Crystal record: Zr8Ru3Pd (P4/mmm)

Zr8Ru3Pd was built from Ti8Ru3Pd (P4/mmm; itself a constructed crystal) by replacing Ti by Zr.

The geometry is from PBEsol (420 eV cutoff) under symmetry constraints. Values from the hybrid HSE06, the machine-learned potential PET-OMat-S and r2SCAN follow a separate relaxation.

Computing times, on virtual CPUs of a shared AMD EPYC server
Method | k-points | One run
PBEsol | 10×10×2 | 60 s on 1 CPU
r2SCAN | 10×10×2 | 72 s on 1 CPU
HSE03 | 10×10×2 | 55 s on 8 CPUs
HSE06 | 10×10×2 | 60 s on 8 CPUs
PET-OMat-S | n/a | under 1 s on 1 CPU
One run is the wall time to compute the 12-atom cell from scratch, at fixed geometry with those k-points, plus any analysis of its bands, orbitals and charges, which differs between methods.

HSE06 tends to make a metal's bands too wide and its moments too large, so a GGA is often nearer to measurement. The density of states is a broadened average over interpolated bands, and can be 20% or more from the value at the Fermi level itself.

The crystal is tetragonal, P4/mmm (No. 123), with a = 3.267 Å, c = 20.996 Å. Its sites are Zr 2g (0, 0, 0.1717), 2g (0, 0, 0.3232), 2h (1/2, 1/2, 0.0756), 2h (1/2, 1/2, 0.4194); Ru 1a (0, 0, 0), 2h (1/2, 1/2, 0.2474); Pd 1b (0, 0, 1/2).

Property | Method and value
Formation energy (eV/atom) | PBEsol gives −0.427, HSE06 gives −0.535, PET-OMat-S gives −0.427, r2SCAN gives −0.461
Volume per atom (Å³) | PBEsol gives 18.68, HSE06 gives 19.19, PET-OMat-S gives 19.43, r2SCAN gives 19.30
Bulk modulus (GPa) | PBEsol gives 146, PET-OMat-S gives 128, r2SCAN gives 139
Density of states within 0.4 eV of E_F (states/eV per atom) | PBEsol gives 0.86, HSE06 gives 0.65, r2SCAN gives 0.82
Shear modulus (GPa) | PBEsol gives 63, PET-OMat-S gives 53, r2SCAN gives 61
Debye temperature from elasticity (K) | PBEsol gives 342, PET-OMat-S gives 318, r2SCAN gives 338

It has no band gap in PBEsol. It has none in HSE03 or HSE06 either.

At 0 K, PBEsol finds no imaginary vibration at the zone centre.